Relaxed point defects in ZnOsVIr (R-3m)

Each is one defect in a periodic cell, named by the atoms that it adds and removes. Nearby atoms may have rearranged, and its site needn't be the most stable one. Unless it was free, the lattice is the bulk crystal's, which may come from another functional.

One interstitial H atom (HIr8Os8V8Zn8, net moment 1.1 μB), relaxed in r2SCAN with the lattice free:
33
Lattice="0.0149 -4.9141 -6.939 4.2686 -7.3708 -0.0094 0.0446 -24.5611 -13.8844" pbc="T T T"
Zn 2.18 -30.675 -17.354
Os 4.309 -31.91 -16.481
Os 2.175 -28.226 -16.488
V 4.303 -29.45 -15.675
V 2.175 -25.771 -15.67
Ir 4.305 -26.992 -14.754
Ir 2.172 -23.326 -14.768
Zn 2.179 -28.226 -13.895
Zn 0.047 -24.515 -13.888
Zn 4.285 -24.538 -13.889
Ir 4.304 -29.454 -13.026
Ir 2.145 -25.763 -13.031
H 1.618 -19.846 -12.504
V 4.159 -26.961 -12.054
V 2.166 -23.316 -12.112
Os 4.292 -24.525 -11.29
Os 2.171 -20.901 -11.256
Zn 4.295 -22.09 -10.405
Zn 2.158 -18.402 -10.427
Os 2.155 -15.947 -9.563
Os 4.29 -19.627 -9.549
V 2.15 -13.49 -8.736
V 0.023 -9.799 -8.728
Ir 4.285 -14.71 -7.812
Ir 2.143 -11.03 -7.81
Zn 2.18 -15.994 -7.01
Ir 2.162 -13.417 -6.126
Ir 0.019 -9.801 -6.074
V 2.15 -11.018 -5.156
V 0.033 -7.34 -5.144
Os 4.276 -12.257 -4.35
Os 2.114 -8.574 -4.346
Zn 4.258 -9.802 -3.477
